Relaxed crystal structures

Y2CBr2 (P3m1), relaxed in r2SCAN+rVV10:
{"group": "P3m1", "cell": {"a": 3.734, "c": 19.561}, "sites": [["C", "1a", 0, 0, 0], ["Y", "1b", "1/3", "2/3", 0.0683], ["Br", "1c", "2/3", "1/3", 0.1666], ["Br", "1a", 0, 0, 0.331], ["Y", "1c", "2/3", "1/3", 0.4325], ["C", "1a", 0, 0, 0.5028], ["Y", "1b", "1/3", "2/3", 0.5701], ["Br", "1c", "2/3", "1/3", 0.6684], ["Br", "1b", "1/3", "2/3", 0.8333], ["Y", "1c", "2/3", "1/3", 0.9318]]}

Y2CBr2 (P3m1), relaxed in r2SCAN+rVV10:
{"group": "P3m1", "cell": {"a": 3.739, "c": 29.288}, "sites": [["C", "1a", 0, 0, 0], ["Y", "1b", "1/3", "2/3", 0.0456], ["Br", "1c", "2/3", "1/3", 0.1112], ["Br", "1a", 0, 0, 0.2209], ["Y", "1c", "2/3", "1/3", 0.2887], ["C", "1a", 0, 0, 0.3356], ["Y", "1b", "1/3", "2/3", 0.3805], ["Br", "1c", "2/3", "1/3", 0.4461], ["Br", "1b", "1/3", "2/3", 0.5562], ["Y", "1c", "2/3", "1/3", 0.6219], ["C", "1a", 0, 0, 0.6674], ["Y", "1b", "1/3", "2/3", 0.713], ["Br", "1c", "2/3", "1/3", 0.7786], ["Br", "1b", "1/3", "2/3", 0.8888], ["Y", "1c", "2/3", "1/3", 0.9545]]}
